Relaxed point defects in GeGa5Ti2 (P-4m2)

Each is one defect in a periodic cell, named by the atoms that it adds and removes. Nearby atoms may have rearranged, and its site needn't be the most stable one. Unless it was free, the lattice is the bulk crystal's, which may come from another functional.

One interstitial H atom (Ga20Ge4HTi8), relaxed in r2SCAN with the lattice free:
33
Lattice="0 -7.5466 0 -3.7855 3.7733 -8.6985 15.1532 -15.0933 17.392" pbc="T T T"
Ga -1.859 -3.775 -6.422
Ga -1.859 -0.006 -6.422
Ga -1.866 -1.89 -4.378
Ga -1.857 -5.664 -4.325
Ga 0.134 -1.89 -2.427
Ga 0.017 -5.664 -2.253
Ti 1.928 -7.537 -2.1
Ti 1.928 -3.791 -2.1
Ga 1.919 -9.437 0.011
Ge 0.034 -7.549 0.026
Ga 1.928 -5.664 0.016
Ge 0.034 -3.778 0.026
Ti 3.826 -5.664 2.134
Ti 3.808 -9.437 2.173
Ga 5.72 -11.331 2.336
Ga 5.72 -7.544 2.336
Ga 5.737 -13.21 4.317
Ga 3.814 -11.307 4.354
Ga 5.717 -9.437 4.394
Ga 3.814 -7.567 4.354
Ga 7.547 -13.21 6.332
Ga 7.63 -9.437 6.446
Ti 9.514 -15.052 6.601
Ti 9.514 -11.369 6.601
H 9.767 -13.21 7.166
Ga 9.502 -16.984 8.732
Ge 7.607 -15.09 8.711
Ge 7.607 -11.331 8.711
Ga 9.484 -13.21 8.935
Ti 11.402 -16.984 10.832
Ti 11.408 -13.21 10.862
Ga 11.41 -18.891 13.059
Ga 11.41 -15.077 13.059
